Relaxed surfaces of Al4Co3 (Ia-3d)

Miller indices refer to the conventional cell with roughly a = 11.2 Å. A slab's termination, or an adsorbate's site, needn't be the most stable one. Unless it was free, the lattice is the bulk crystal's, which may come from another functional.

A (110) slab (64 Al and 48 Co atoms), relaxed in r2SCAN with the first 56 atoms held:
112
Lattice="9.7351 0 0 -3.245 9.1783 0 0 0 28.1149" pbc="T T F"
Co 2.434 0 5.837
Al 1.606 2.299 5.83
Al 3.31 4.472 5.798
Al 8.047 4.706 5.798
Al 0.016 6.879 5.83
Al -0.015 0.121 5.914
Al 6.465 2.303 5.865
Co -0.825 2.459 5.923
Co 2.447 6.719 5.923
Al 4.893 6.876 5.865
Al 1.637 9.058 5.914
Co 4.041 2.112 5.991
Co 0.811 4.589 6.019
Co -2.418 7.066 5.991
Al 8.155 1.111 7.78
Co 2.517 3.474 7.834
Co -0.895 5.704 7.834
Al 3.202 8.067 7.78
Al 3.174 1.064 7.883
Co 5.67 1.229 7.904
Al 0.061 3.416 7.947
Co 7.384 3.398 7.855
Al 4.922 3.514 7.867
Al 6.435 5.665 7.867
Al 1.561 5.762 7.947
Co 3.974 5.781 7.855
Co 5.687 7.949 7.904
Al -1.552 8.115 7.883
Co 7.301 0 9.734
Al 0 0 9.849
Al 4.868 0 9.849
Al 1.565 2.335 9.779
Co 3.963 2.261 9.792
Al -1.623 4.589 9.849
Al 3.245 4.589 9.849
Al 0.057 6.843 9.779
Co -2.34 6.917 9.792
Al 6.433 2.335 9.919
Co 8.83 2.261 9.906
Al 4.925 6.843 9.919
Co 2.527 6.917 9.906
Co 2.434 0 9.963
Al 8.055 1.066 11.836
Co 0.811 1.247 11.779
Co 2.527 3.376 11.836
Al 4.925 3.401 11.766
Al 0.057 3.523 11.836
Al 1.565 5.655 11.836
Co -0.905 5.803 11.836
Al 6.433 5.777 11.766
Co 0.811 7.932 11.779
Al 3.302 8.112 11.836
Al 3.302 1.107 11.906
Co 7.395 3.475 11.893
Co 3.963 5.703 11.893
Al -1.68 8.072 11.906
Co 5.679 4.589 13.705
Al 4.807 0.037 13.755
Co 8.925 2.199 13.761
Al 1.621 2.305 13.831
Al 6.488 2.294 13.818
Al 0.001 6.874 13.831
Al 4.87 6.885 13.818
Co 2.432 6.979 13.761
Al -3.184 9.142 13.755
Co 7.301 0 13.929
Co 4.056 2.393 13.881
Al -1.56 4.549 13.899
Al 3.183 4.63 13.899
Co 7.302 6.785 13.881
Al 3.183 1.071 15.814
Co 5.581 1.119 15.75
Co 0.722 1.213 15.817
Al -0.056 3.481 15.752
Al 4.912 3.523 15.809
Al 1.679 5.697 15.752
Al 6.445 5.655 15.809
Co 0.901 7.966 15.817
Al -1.561 8.107 15.814
Co 5.776 8.059 15.75
Al 8.058 1.185 15.859
Co 2.428 3.349 15.895
Co -0.806 5.829 15.895
Al 3.3 7.993 15.859
Al 6.542 2.253 17.697
Co 0.811 4.589 17.728
Al 4.815 6.925 17.697
Al 4.861 0.005 17.784
Co -0.736 2.316 17.827
Co 4.135 2.335 17.769
Al 3.252 4.605 17.802
Al 8.106 4.574 17.802
Co 7.222 6.844 17.769
Co 2.358 6.862 17.827
Al -3.239 9.173 17.784
Al 1.675 2.248 17.898
Co 5.679 4.589 17.86
Al -0.052 6.931 17.898
Co 5.581 1.223 19.717
Co 7.245 3.308 19.667
Co 4.112 5.871 19.667
Co 5.776 7.956 19.717
Co 0.709 1.073 19.773
Al 3.172 1.145 19.754
Al 8.05 1.072 19.817
Al -0.031 3.445 19.789
Al 1.653 5.733 19.789
Al -1.55 8.034 19.754
Co 0.913 8.106 19.773
Al 3.307 8.106 19.817
Al 4.795 3.515 19.852
Al 6.563 5.664 19.852

A (110) slab with C added as an adsorbate (64 Al, 1 C and 48 Co atoms), relaxed in r2SCAN with the first 56 atoms held:
113
Lattice="9.7351 0 0 -3.245 9.1783 0 0 0 28.1149" pbc="T T F"
Co 2.434 0 5.837
Al 1.606 2.299 5.83
Al 3.31 4.472 5.798
Al 8.047 4.706 5.798
Al 0.016 6.879 5.83
Al -0.015 0.121 5.914
Al 6.465 2.303 5.865
Co -0.825 2.459 5.923
Co 2.447 6.719 5.923
Al 4.893 6.876 5.865
Al 1.637 9.058 5.914
Co 4.041 2.112 5.991
Co 0.811 4.589 6.019
Co -2.418 7.066 5.991
Al 8.155 1.111 7.78
Co 2.517 3.474 7.834
Co -0.895 5.704 7.834
Al 3.202 8.067 7.78
Al 3.174 1.064 7.883
Co 5.67 1.229 7.904
Al 0.061 3.416 7.947
Co 7.384 3.398 7.855
Al 4.922 3.514 7.867
Al 6.435 5.665 7.867
Al 1.561 5.762 7.947
Co 3.974 5.781 7.855
Co 5.687 7.949 7.904
Al -1.552 8.115 7.883
Co 7.301 0 9.734
Al 0 0 9.849
Al 4.868 0 9.849
Al 1.565 2.335 9.779
Co 3.963 2.261 9.792
Al -1.623 4.589 9.849
Al 3.245 4.589 9.849
Al 0.057 6.843 9.779
Co -2.34 6.917 9.792
Al 6.433 2.335 9.919
Co 8.83 2.261 9.906
Al 4.925 6.843 9.919
Co 2.527 6.917 9.906
Co 2.434 0 9.963
Al 8.055 1.066 11.836
Co 0.811 1.247 11.779
Co 2.527 3.376 11.836
Al 4.925 3.401 11.766
Al 0.057 3.523 11.836
Al 1.565 5.655 11.836
Co -0.905 5.803 11.836
Al 6.433 5.777 11.766
Co 0.811 7.932 11.779
Al 3.302 8.112 11.836
Al 3.302 1.107 11.906
Co 7.395 3.475 11.893
Co 3.963 5.703 11.893
Al -1.68 8.072 11.906
Co 5.68 4.589 13.71
Al 4.808 0.039 13.757
Co 8.925 2.198 13.765
Al 1.621 2.304 13.833
Al 6.488 2.295 13.822
Al 0.002 6.877 13.822
Al 4.87 6.884 13.818
Co 2.433 6.98 13.76
Al -3.186 9.141 13.757
Co 7.301 0 13.932
Co 4.054 2.394 13.884
Al -1.56 4.547 13.901
Al 3.186 4.63 13.901
Co 7.303 6.784 13.881
Al 3.184 1.075 15.818
Co 5.581 1.119 15.755
Co 0.715 1.217 15.822
Al -0.051 3.482 15.758
Al 4.911 3.518 15.82
Al 1.681 5.695 15.755
Al 6.443 5.655 15.815
Co 0.897 7.962 15.806
Al -1.563 8.11 15.817
Co 5.775 8.055 15.751
Al 8.057 1.182 15.866
Co 2.434 3.348 15.899
Co -0.798 5.841 15.875
Al 3.3 7.991 15.861
Al 6.545 2.264 17.681
Al -1.613 4.6 17.744
Co 0.815 4.592 17.735
Al 4.817 6.926 17.706
Co 4.152 2.325 17.812
Al 3.251 4.603 17.807
Co 7.221 6.848 17.773
Co 2.355 6.86 17.823
Al 1.596 9.162 17.759
Al 6.483 9.175 17.779
Al 1.665 2.247 17.887
Co -0.762 2.325 17.861
Co 5.696 4.568 17.899
Al -0.054 6.925 17.9
Co 7.287 3.349 19.7
Co 4.113 5.864 19.668
Co 5.764 7.998 19.718
Co 0.694 1.061 19.764
Al 3.105 1.127 19.758
Co 5.509 1.213 19.804
Al 0.045 3.431 19.797
Al 1.67 5.731 19.795
Al -1.556 8.019 19.761
Co 0.914 8.109 19.767
Al 3.313 8.093 19.827
Al 8.058 1.071 19.887
Al 4.76 3.562 19.912
Al 6.516 5.712 19.868
C 6.403 2.328 20.75

A (110) slab with C added as an adsorbate (64 Al, 1 C and 48 Co atoms), relaxed in r2SCAN with the first 56 atoms held:
113
Lattice="9.7351 0 0 -3.245 9.1783 0 0 0 28.1149" pbc="T T F"
Co 0.71 1.076 5.847
Al 8.05 1.074 5.802
Al -0.028 3.451 5.832
Al 4.795 3.512 5.767
Al 1.651 5.727 5.832
Al 6.563 5.666 5.767
Co 0.913 8.103 5.847
Al 3.308 8.105 5.802
Al 3.17 1.144 5.869
Co 5.579 1.221 5.899
Co 7.248 3.312 5.95
Co 4.11 5.867 5.95
Al -1.548 8.034 5.869
Co 5.778 7.957 5.899
Al 1.676 2.251 7.729
Al -0.053 6.927 7.729
Al 4.859 0.003 7.832
Co -0.733 2.322 7.789
Al 3.252 4.603 7.825
Co 5.679 4.589 7.753
Al 8.106 4.576 7.825
Co 2.356 6.857 7.789
Al -3.236 9.175 7.832
Co 4.134 2.334 7.852
Al 6.539 2.255 7.912
Co 0.811 4.589 7.902
Co 7.223 6.844 7.852
Al 4.818 6.924 7.912
Al 8.055 1.188 9.734
Co 2.434 3.343 9.747
Co -0.811 5.836 9.747
Al 3.302 7.99 9.734
Al 3.188 1.066 9.805
Co 0.718 1.213 9.805
Al 4.925 3.523 9.805
Al 6.433 5.655 9.805
Co 0.905 7.965 9.805
Al -1.565 8.112 9.805
Co 5.585 1.114 9.862
Al -0.057 3.482 9.875
Al 1.68 5.696 9.875
Co 5.772 8.064 9.862
Co 7.301 0 11.677
Co 4.056 2.394 11.734
Al -1.565 4.549 11.721
Al 3.188 4.63 11.721
Co 7.301 6.784 11.734
Co 8.924 2.195 11.849
Al 1.623 2.295 11.792
Al 6.49 2.295 11.792
Al 0 6.884 11.792
Al 4.868 6.884 11.792
Co 2.434 6.983 11.849
Al 4.81 0.041 11.862
Co 5.679 4.589 11.906
Al -3.188 9.138 11.862
Al 3.302 1.107 13.712
Co 7.392 3.476 13.724
Co 3.964 5.702 13.73
Al -1.678 8.072 13.713
Al 8.047 1.067 13.778
Co 0.807 1.245 13.83
Co 2.528 3.377 13.776
Al 0.055 3.524 13.782
Al 1.567 5.654 13.78
Co -0.907 5.802 13.778
Co 0.816 7.931 13.835
Al 3.308 8.106 13.785
Al 4.928 3.398 13.854
Al 6.427 5.783 13.854
Co 2.436 0 15.654
Al 6.429 2.335 15.718
Co 8.821 2.259 15.709
Al 4.924 6.844 15.726
Co 2.532 6.909 15.721
Al 0 0 15.764
Al 4.872 0.001 15.763
Al 1.571 2.333 15.816
Co 3.964 2.269 15.827
Al 3.251 4.586 15.771
Al 8.099 4.591 15.768
Al 0.055 6.842 15.824
Co -2.343 6.911 15.83
Co 7.307 0.007 15.881
Al 0.046 3.384 17.623
Al 1.55 5.752 17.649
Al 3.174 1.067 17.731
Co 5.674 1.222 17.721
Co 5.693 7.956 17.719
Al -1.54 8.112 17.729
Co 7.381 3.4 17.772
Co 2.499 3.487 17.817
Al 4.918 3.504 17.76
Co -0.877 5.692 17.814
Al 6.437 5.667 17.756
Co 3.95 5.78 17.805
Al 3.218 8.08 17.813
Al 8.15 1.11 17.853
Co 4.035 2.109 19.63
Co 0.776 4.555 19.638
Co -2.397 7.07 19.624
Al -0.003 0.122 19.703
Co -0.817 2.477 19.695
Al 1.633 9.062 19.702
Al 1.629 2.269 19.822
Al 6.451 2.317 19.76
Al 7.98 4.722 19.847
Co 2.486 6.691 19.77
Al 4.956 6.862 19.759
Co -0.798 9.163 19.781
Al 3.369 4.418 19.881
Al -0.004 6.886 19.852
C 1.627 5.563 20.723

A (110) slab with C added as an adsorbate (64 Al, 1 C and 48 Co atoms), relaxed in r2SCAN with the first 56 atoms held:
113
Lattice="9.7351 0 0 -3.245 9.1783 0 0 0 28.1149" pbc="T T F"
Co 2.434 0 5.837
Al 1.606 2.299 5.83
Al 3.31 4.472 5.798
Al 8.047 4.706 5.798
Al 0.016 6.879 5.83
Al -0.015 0.121 5.914
Al 6.465 2.303 5.865
Co -0.825 2.459 5.923
Co 2.447 6.719 5.923
Al 4.893 6.876 5.865
Al 1.637 9.058 5.914
Co 4.041 2.112 5.991
Co 0.811 4.589 6.019
Co -2.418 7.066 5.991
Al 8.155 1.111 7.78
Co 2.517 3.474 7.834
Co -0.895 5.704 7.834
Al 3.202 8.067 7.78
Al 3.174 1.064 7.883
Co 5.67 1.229 7.904
Al 0.061 3.416 7.947
Co 7.384 3.398 7.855
Al 4.922 3.514 7.867
Al 6.435 5.665 7.867
Al 1.561 5.762 7.947
Co 3.974 5.781 7.855
Co 5.687 7.949 7.904
Al -1.552 8.115 7.883
Co 7.301 0 9.734
Al 0 0 9.849
Al 4.868 0 9.849
Al 1.565 2.335 9.779
Co 3.963 2.261 9.792
Al -1.623 4.589 9.849
Al 3.245 4.589 9.849
Al 0.057 6.843 9.779
Co -2.34 6.917 9.792
Al 6.433 2.335 9.919
Co 8.83 2.261 9.906
Al 4.925 6.843 9.919
Co 2.527 6.917 9.906
Co 2.434 0 9.963
Al 8.055 1.066 11.836
Co 0.811 1.247 11.779
Co 2.527 3.376 11.836
Al 4.925 3.401 11.766
Al 0.057 3.523 11.836
Al 1.565 5.655 11.836
Co -0.905 5.803 11.836
Al 6.433 5.777 11.766
Co 0.811 7.932 11.779
Al 3.302 8.112 11.836
Al 3.302 1.107 11.906
Co 7.395 3.475 11.893
Co 3.963 5.703 11.893
Al -1.68 8.072 11.906
Co 5.68 4.59 13.703
Al 4.807 0.037 13.755
Co 8.924 2.197 13.767
Al 1.618 2.306 13.829
Al 6.489 2.295 13.821
Al -0.002 6.873 13.835
Al 4.869 6.884 13.821
Co 2.429 6.981 13.76
Al -3.182 9.14 13.758
Co 7.303 0.001 13.93
Co 4.054 2.397 13.881
Al -1.557 4.547 13.904
Al 3.181 4.633 13.896
Co 7.303 6.781 13.885
Co 5.581 1.12 15.747
Al 3.182 1.069 15.809
Co 0.72 1.209 15.814
Al -0.059 3.474 15.771
Al 4.916 3.525 15.811
Al 1.673 5.693 15.756
Al 6.455 5.654 15.818
Co 0.897 7.96 15.818
Al -1.567 8.102 15.831
Co 5.772 8.058 15.753
Al 8.058 1.185 15.869
Co 2.433 3.354 15.877
Co -0.809 5.829 15.909
Al 3.291 8.003 15.856
Al 4.792 6.879 17.647
Al 6.543 2.239 17.699
Co 0.804 4.592 17.745
Al 4.863 0.001 17.781
Co 4.134 2.33 17.767
Al 3.246 4.594 17.807
Al 8.093 4.563 17.798
Co 2.355 6.853 17.823
Co 7.201 6.854 17.818
Al 6.481 9.171 17.775
Co -0.722 2.298 17.871
Al 1.688 2.27 17.855
Co 5.673 4.581 17.864
Al -0.06 6.934 17.908
Co 5.607 1.213 19.712
Co 7.217 3.296 19.673
Co 4.115 5.873 19.659
Co 0.706 1.149 19.822
Al 3.197 1.139 19.755
Al -0.105 3.524 19.816
Al 1.656 5.738 19.796
Co 5.788 7.866 19.796
Al -1.507 8.044 19.808
Co 0.91 8.108 19.768
Al 3.296 8.11 19.81
Al 8.035 1.096 19.925
Al 4.786 3.502 19.857
Al 6.582 5.591 19.881
C 6.496 9.085 20.767

A (110) slab with O added as an adsorbate (64 Al, 48 Co and 1 O atoms), relaxed in r2SCAN with the first 56 atoms held:
113
Lattice="9.7351 0 0 -3.245 9.1783 0 0 0 28.1149" pbc="T T F"
Co 0.71 1.076 5.847
Al 8.05 1.074 5.802
Al -0.028 3.451 5.832
Al 4.795 3.512 5.767
Al 1.651 5.727 5.832
Al 6.563 5.666 5.767
Co 0.913 8.103 5.847
Al 3.308 8.105 5.802
Al 3.17 1.144 5.869
Co 5.579 1.221 5.899
Co 7.248 3.312 5.95
Co 4.11 5.867 5.95
Al -1.548 8.034 5.869
Co 5.778 7.957 5.899
Al 1.676 2.251 7.729
Al -0.053 6.927 7.729
Al 4.859 0.003 7.832
Co -0.733 2.322 7.789
Al 3.252 4.603 7.825
Co 5.679 4.589 7.753
Al 8.106 4.576 7.825
Co 2.356 6.857 7.789
Al -3.236 9.175 7.832
Co 4.134 2.334 7.852
Al 6.539 2.255 7.912
Co 0.811 4.589 7.902
Co 7.223 6.844 7.852
Al 4.818 6.924 7.912
Al 8.055 1.188 9.734
Co 2.434 3.343 9.747
Co -0.811 5.836 9.747
Al 3.302 7.99 9.734
Al 3.188 1.066 9.805
Co 0.718 1.213 9.805
Al 4.925 3.523 9.805
Al 6.433 5.655 9.805
Co 0.905 7.965 9.805
Al -1.565 8.112 9.805
Co 5.585 1.114 9.862
Al -0.057 3.482 9.875
Al 1.68 5.696 9.875
Co 5.772 8.064 9.862
Co 7.301 0 11.677
Co 4.056 2.394 11.734
Al -1.565 4.549 11.721
Al 3.188 4.63 11.721
Co 7.301 6.784 11.734
Co 8.924 2.195 11.849
Al 1.623 2.295 11.792
Al 6.49 2.295 11.792
Al 0 6.884 11.792
Al 4.868 6.884 11.792
Co 2.434 6.983 11.849
Al 4.81 0.041 11.862
Co 5.679 4.589 11.906
Al -3.188 9.138 11.862
Al 3.304 1.105 13.711
Co 7.395 3.479 13.727
Co 3.964 5.701 13.727
Al -1.677 8.073 13.706
Al 8.049 1.068 13.784
Co 0.807 1.249 13.833
Co 2.53 3.377 13.774
Al 0.056 3.526 13.781
Al 1.57 5.657 13.781
Co -0.906 5.8 13.778
Al 6.427 5.783 13.85
Co 0.815 7.93 13.836
Al 3.308 8.107 13.786
Al 4.931 3.396 13.851
Al 6.429 2.326 15.714
Co 8.82 2.271 15.715
Al 4.932 6.849 15.717
Co 2.539 6.914 15.728
Co -0.81 9.174 15.652
Al 4.873 0 15.767
Al 1.567 2.328 15.823
Co 3.968 2.263 15.816
Al 3.257 4.588 15.766
Al 8.088 4.589 15.777
Al 0.06 6.838 15.824
Co -2.34 6.913 15.819
Al 6.485 9.174 15.753
Co 4.055 9.174 15.89
Al 0.062 3.437 17.64
Al 3.198 1.056 17.737
Co 5.669 1.243 17.714
Al 4.925 3.516 17.745
Al 1.563 5.762 17.671
Co 5.696 7.95 17.717
Al -1.552 8.118 17.728
Al 8.187 1.107 17.814
Co 7.363 3.388 17.811
Co 2.529 3.458 17.774
Co -0.896 5.712 17.786
Al 6.441 5.673 17.768
Co 3.978 5.788 17.776
Al 3.202 8.094 17.868
Co 4.033 2.145 19.64
Co 0.799 4.583 19.59
Co -2.415 7.079 19.629
Al -0.036 0.13 19.718
Al 1.618 2.294 19.74
Co -0.758 2.471 19.674
Co 2.447 6.722 19.702
Al 6.678 2.114 19.803
Al 3.244 4.497 19.794
Al 8.055 4.707 19.827
Al 0.021 6.876 19.801
Al 4.889 6.897 19.764
Al 1.69 9.028 19.834
Co -0.818 9.171 19.762
O 5.378 1.357 20.758

A (110) slab with O added as an adsorbate (64 Al, 48 Co and 1 O atoms), relaxed in r2SCAN with the first 56 atoms held:
113
Lattice="9.7351 0 0 -3.245 9.1783 0 0 0 28.1149" pbc="T T F"
Co 2.434 0 5.837
Al 1.606 2.299 5.83
Al 3.31 4.472 5.798
Al 8.047 4.706 5.798
Al 0.016 6.879 5.83
Al -0.015 0.121 5.914
Al 6.465 2.303 5.865
Co -0.825 2.459 5.923
Co 2.447 6.719 5.923
Al 4.893 6.876 5.865
Al 1.637 9.058 5.914
Co 4.041 2.112 5.991
Co 0.811 4.589 6.019
Co -2.418 7.066 5.991
Al 8.155 1.111 7.78
Co 2.517 3.474 7.834
Co -0.895 5.704 7.834
Al 3.202 8.067 7.78
Al 3.174 1.064 7.883
Co 5.67 1.229 7.904
Al 0.061 3.416 7.947
Co 7.384 3.398 7.855
Al 4.922 3.514 7.867
Al 6.435 5.665 7.867
Al 1.561 5.762 7.947
Co 3.974 5.781 7.855
Co 5.687 7.949 7.904
Al -1.552 8.115 7.883
Co 7.301 0 9.734
Al 0 0 9.849
Al 4.868 0 9.849
Al 1.565 2.335 9.779
Co 3.963 2.261 9.792
Al -1.623 4.589 9.849
Al 3.245 4.589 9.849
Al 0.057 6.843 9.779
Co -2.34 6.917 9.792
Al 6.433 2.335 9.919
Co 8.83 2.261 9.906
Al 4.925 6.843 9.919
Co 2.527 6.917 9.906
Co 2.434 0 9.963
Al 8.055 1.066 11.836
Co 0.811 1.247 11.779
Co 2.527 3.376 11.836
Al 4.925 3.401 11.766
Al 0.057 3.523 11.836
Al 1.565 5.655 11.836
Co -0.905 5.803 11.836
Al 6.433 5.777 11.766
Co 0.811 7.932 11.779
Al 3.302 8.112 11.836
Al 3.302 1.107 11.906
Co 7.395 3.475 11.893
Co 3.963 5.703 11.893
Al -1.68 8.072 11.906
Co 5.679 4.589 13.701
Al 4.803 0.037 13.758
Co 8.925 2.196 13.765
Al 1.624 2.299 13.83
Al 6.489 2.295 13.82
Al -0.002 6.879 13.83
Al 4.868 6.883 13.82
Co 2.433 6.982 13.765
Al -3.181 9.142 13.758
Co 7.301 0 13.935
Co 4.058 2.393 13.882
Al -1.56 4.55 13.897
Al 3.183 4.629 13.897
Co 7.299 6.786 13.882
Al -0.056 3.477 15.747
Al 1.679 5.701 15.747
Al 3.188 1.072 15.821
Co 5.591 1.117 15.752
Co 0.723 1.216 15.818
Al 4.913 3.522 15.809
Al 6.444 5.657 15.809
Co 0.899 7.962 15.818
Al -1.566 8.106 15.821
Co 5.766 8.061 15.752
Al 8.069 1.189 15.873
Co 2.437 3.348 15.885
Co -0.814 5.83 15.885
Al 3.289 7.989 15.873
Co 0.811 4.589 17.648
Al 6.542 2.247 17.689
Al 4.815 6.931 17.689
Al 4.871 0.01 17.773
Co 4.139 2.34 17.775
Al 3.25 4.61 17.803
Al 8.107 4.569 17.803
Co 7.219 6.839 17.775
Al 6.486 9.168 17.773
Co -0.71 2.345 17.911
Al 1.676 2.259 17.888
Co 5.679 4.589 17.853
Co 2.332 6.833 17.911
Al -0.053 6.919 17.888
Co 7.206 3.282 19.648
Co 4.152 5.897 19.648
Co 0.7 1.05 19.73
Al 3.171 1.139 19.735
Co 5.577 1.233 19.721
Co 5.781 7.945 19.721
Al -1.548 8.039 19.735
Co 0.923 8.129 19.73
Al 8.047 1.065 19.875
Al 4.778 3.533 19.851
Al 6.579 5.645 19.851
Al 3.311 8.113 19.875
Al -0.111 3.47 19.972
Al 1.734 5.709 19.972
O 0.811 4.589 20.882

A (110) slab with O added as an adsorbate (64 Al, 48 Co and 1 O atoms), relaxed in r2SCAN with the first 56 atoms held:
113
Lattice="9.7351 0 0 -3.245 9.1783 0 0 0 28.1149" pbc="T T F"
Co 2.434 0 5.837
Al 1.606 2.299 5.83
Al 3.31 4.472 5.798
Al 8.047 4.706 5.798
Al 0.016 6.879 5.83
Al -0.015 0.121 5.914
Al 6.465 2.303 5.865
Co -0.825 2.459 5.923
Co 2.447 6.719 5.923
Al 4.893 6.876 5.865
Al 1.637 9.058 5.914
Co 4.041 2.112 5.991
Co 0.811 4.589 6.019
Co -2.418 7.066 5.991
Al 8.155 1.111 7.78
Co 2.517 3.474 7.834
Co -0.895 5.704 7.834
Al 3.202 8.067 7.78
Al 3.174 1.064 7.883
Co 5.67 1.229 7.904
Al 0.061 3.416 7.947
Co 7.384 3.398 7.855
Al 4.922 3.514 7.867
Al 6.435 5.665 7.867
Al 1.561 5.762 7.947
Co 3.974 5.781 7.855
Co 5.687 7.949 7.904
Al -1.552 8.115 7.883
Co 7.301 0 9.734
Al 0 0 9.849
Al 4.868 0 9.849
Al 1.565 2.335 9.779
Co 3.963 2.261 9.792
Al -1.623 4.589 9.849
Al 3.245 4.589 9.849
Al 0.057 6.843 9.779
Co -2.34 6.917 9.792
Al 6.433 2.335 9.919
Co 8.83 2.261 9.906
Al 4.925 6.843 9.919
Co 2.527 6.917 9.906
Co 2.434 0 9.963
Al 8.055 1.066 11.836
Co 0.811 1.247 11.779
Co 2.527 3.376 11.836
Al 4.925 3.401 11.766
Al 0.057 3.523 11.836
Al 1.565 5.655 11.836
Co -0.905 5.803 11.836
Al 6.433 5.777 11.766
Co 0.811 7.932 11.779
Al 3.302 8.112 11.836
Al 3.302 1.107 11.906
Co 7.395 3.475 11.893
Co 3.963 5.703 11.893
Al -1.68 8.072 11.906
Co 5.677 4.59 13.712
Al 4.805 0.037 13.756
Co 8.926 2.199 13.76
Al 1.621 2.306 13.831
Al 6.487 2.293 13.818
Al 0 6.876 13.83
Al 4.867 6.883 13.821
Co 2.43 6.981 13.761
Al -3.182 9.143 13.755
Co 7.302 -0.001 13.929
Co 4.054 2.396 13.883
Al -1.563 4.549 13.898
Al 3.179 4.63 13.901
Co 7.3 6.783 13.883
Co 5.581 1.115 15.749
Al -0.051 3.49 15.747
Co 5.774 8.061 15.745
Al 3.185 1.076 15.82
Co 0.72 1.219 15.818
Al 4.91 3.523 15.815
Al 1.671 5.696 15.751
Al 6.439 5.658 15.823
Co 0.9 7.968 15.819
Al -1.564 8.109 15.817
Al 8.056 1.189 15.857
Co 2.426 3.349 15.896
Co -0.814 5.833 15.887
Al 3.296 8 15.862
Al 6.542 2.234 17.705
Co 0.799 4.596 17.732
Al 4.816 6.92 17.682
Al 4.84 0.018 17.801
Co -0.73 2.324 17.819
Co 4.152 2.336 17.757
Al 3.244 4.599 17.809
Al 8.098 4.579 17.789
Co 7.216 6.847 17.783
Co 2.348 6.863 17.819
Al 6.489 9.174 17.772
Al 1.691 2.246 17.91
Co 5.669 4.567 17.902
Al -0.063 6.935 17.892
Co 7.243 3.344 19.652
Co 4.098 5.921 19.658
Co 5.759 7.978 19.71
Al 3.294 8.144 19.744
Co 0.66 1.073 19.762
Al 8.025 1.086 19.762
Co 5.579 1.235 19.758
Al -0.029 3.449 19.78
Al 1.662 5.725 19.781
Al -1.561 8.052 19.76
Co 0.887 8.095 19.767
Al 3.089 1.193 19.886
Al 6.544 5.69 19.863
Al 4.695 3.623 19.956
O 4.229 2.17 20.859
